Relaxed structures: Fm-3m Ag(100) on I4/m Nb5Se4(110)

9 cells of Ag(100) on 3 of Nb5Se4(110), with [02-1] along [1-13]; the film is strained by +1.2% and −4.7% in the plane and +2.5% along its normal. The learned potential PET-MAD placed the film on the substrate, for up to three pairs of terminations. DFT then relaxed up to 6 Å on each side of the interface, with the rest of the substrate held and the rest of the film rigid, and the same atoms of each slab alone.

The interface (Ag54Nb30Se24), relaxed in r2SCAN+rVV10:
108
Lattice="5.1664 7.0034 0 -5.1664 7.0034 0 0 0 38.4" pbc="T T F"
Se -3.445 5.51 6.994
Se 0 5.51 6.994
Se 3.444 5.51 6.994
Nb 0 0.494 7.424
Nb -1.722 7.498 7.424
Nb 1.723 7.498 7.424
Se -1.721 2.446 7.69
Se 1.724 2.446 7.69
Se 0.002 9.45 7.69
Nb -1.721 4.702 8.938
Nb 1.723 4.702 8.938
Nb 0.001 11.705 8.938
Nb -3.443 6.944 9.407
Nb 0.001 6.944 9.407
Nb 3.445 6.944 9.407
Nb 0 2.243 9.789
Nb -1.722 9.246 9.789
Nb 1.722 9.246 9.789
Se 0 4.592 10.982
Se -1.722 11.595 10.982
Se 1.722 11.595 10.982
Nb -1.722 6.522 11.606
Nb 1.722 6.522 11.606
Nb 0 13.525 11.606
Se -3.444 8.57 11.734
Se 0 8.57 11.734
Se 3.444 8.57 11.734
Se -1.722 5.437 13.975
Se 1.722 5.437 13.975
Se 0 12.44 13.975
Nb -3.444 7.485 14.102
Nb 0 7.485 14.102
Nb 3.444 7.485 14.102
Se 0.007 2.407 14.77
Se -1.721 9.412 14.771
Se 1.722 9.413 14.768
Nb -3.446 4.784 15.881
Nb 0.015 4.788 15.881
Nb 3.443 4.788 15.888
Nb -1.727 7.037 16.348
Nb 1.731 7.041 16.345
Nb 0.009 0.038 16.358
Nb -3.434 9.286 16.804
Nb 0.002 9.285 16.794
Nb 3.456 9.286 16.787
Se -1.726 4.636 17.941
Se 1.736 4.634 17.976
Se 0.008 11.647 17.954
Nb 0.006 6.566 18.472
Nb 3.458 6.602 18.511
Nb -3.442 6.566 18.566
Se -1.712 8.595 18.733
Se 1.722 8.62 18.712
Se 0.009 1.641 18.75
Ag 0.362 3.649 21.015
Ag 2.699 5.127 21.006
Ag -1.36 5.926 21.018
Ag 1.57 11.35 20.97
Ag 0.991 7.411 21.134
Ag 3.298 8.989 21.126
Ag -0.752 9.836 21.104
Ag -0.131 13.612 21.059
Ag -3.067 8.259 21.167
Ag 0.116 1.64 23.147
Ag -1.611 3.969 23.116
Ag 0.68 5.51 23.134
Ag -3.321 6.278 23.133
Ag 3.013 7.042 23.144
Ag 1.27 9.425 23.122
Ag -2.771 10.222 23.133
Ag -0.448 11.732 23.141
Ag -1.018 7.853 23.154
Ag 0.4 3.582 25.241
Ag 2.702 5.128 25.236
Ag -1.315 5.905 25.231
Ag 0.99 7.467 25.231
Ag -3.032 8.247 25.229
Ag 3.28 9.02 25.233
Ag -0.739 9.801 25.244
Ag 1.558 11.355 25.234
Ag -0.158 13.689 25.235
Ag 0.123 1.63 27.328
Ag -1.599 3.964 27.328
Ag 0.697 5.521 27.328
Ag -3.321 6.299 27.328
Ag 2.993 7.077 27.328
Ag -1.025 7.855 27.328
Ag 1.271 9.411 27.328
Ag -2.748 10.189 27.328
Ag -0.451 11.746 27.328
Ag 0.404 3.572 29.425
Ag 2.7 5.128 29.425
Ag -1.319 5.906 29.425
Ag 0.978 7.462 29.425
Ag -3.041 8.241 29.425
Ag 3.274 9.019 29.425
Ag -0.745 9.797 29.425
Ag 1.552 11.353 29.425
Ag -0.171 13.688 29.425
Ag 0.116 1.627 31.487
Ag -1.606 3.961 31.487
Ag 0.69 5.518 31.487
Ag -3.328 6.296 31.487
Ag 2.986 7.074 31.487
Ag -1.032 7.852 31.487
Ag 1.264 9.408 31.487
Ag -2.755 10.187 31.487
Ag -0.458 11.743 31.487

The strained slab of Fm-3m Ag(100) alone (Ag54), relaxed in r2SCAN+rVV10:
54
Lattice="5.1664 7.0034 0 -5.1664 7.0034 0 0 0 24" pbc="T T F"
Ag 0.421 3.587 6.794
Ag 2.717 5.143 6.794
Ag -1.301 5.921 6.794
Ag 0.995 7.477 6.794
Ag -3.023 8.255 6.794
Ag 3.291 9.034 6.794
Ag -0.727 9.812 6.794
Ag 1.569 11.368 6.794
Ag -0.153 13.703 6.794
Ag 0.135 1.641 8.857
Ag -1.587 3.975 8.857
Ag 0.709 5.532 8.857
Ag -3.31 6.31 8.857
Ag 3.005 7.088 8.857
Ag -1.013 7.866 8.857
Ag 1.283 9.422 8.857
Ag -2.736 10.2 8.857
Ag -0.439 11.757 8.857
Ag 0.424 3.586 10.953
Ag 2.72 5.143 10.953
Ag -1.299 5.921 10.953
Ag 0.998 7.477 10.953
Ag -3.021 8.255 10.953
Ag 3.294 9.033 10.953
Ag -0.725 9.811 10.953
Ag 1.572 11.368 10.953
Ag -0.15 13.702 10.953
Ag 0.14 1.642 13.047
Ag -1.583 3.977 13.047
Ag 0.714 5.533 13.047
Ag -3.305 6.311 13.047
Ag 3.01 7.089 13.047
Ag -1.009 7.867 13.047
Ag 1.288 9.424 13.047
Ag -2.731 10.202 13.047
Ag -0.434 11.758 13.047
Ag 0.42 3.584 15.143
Ag 2.717 5.14 15.143
Ag -1.302 5.918 15.143
Ag 0.994 7.475 15.143
Ag -3.024 8.253 15.143
Ag 3.291 9.031 15.143
Ag -0.728 9.809 15.143
Ag 1.569 11.365 15.143
Ag -0.154 13.7 15.143
Ag 0.133 1.639 17.206
Ag -1.59 3.974 17.206
Ag 0.707 5.53 17.206
Ag -3.312 6.308 17.206
Ag 3.003 7.086 17.206
Ag -1.016 7.864 17.206
Ag 1.281 9.421 17.206
Ag -2.738 10.199 17.206
Ag -0.441 11.755 17.206
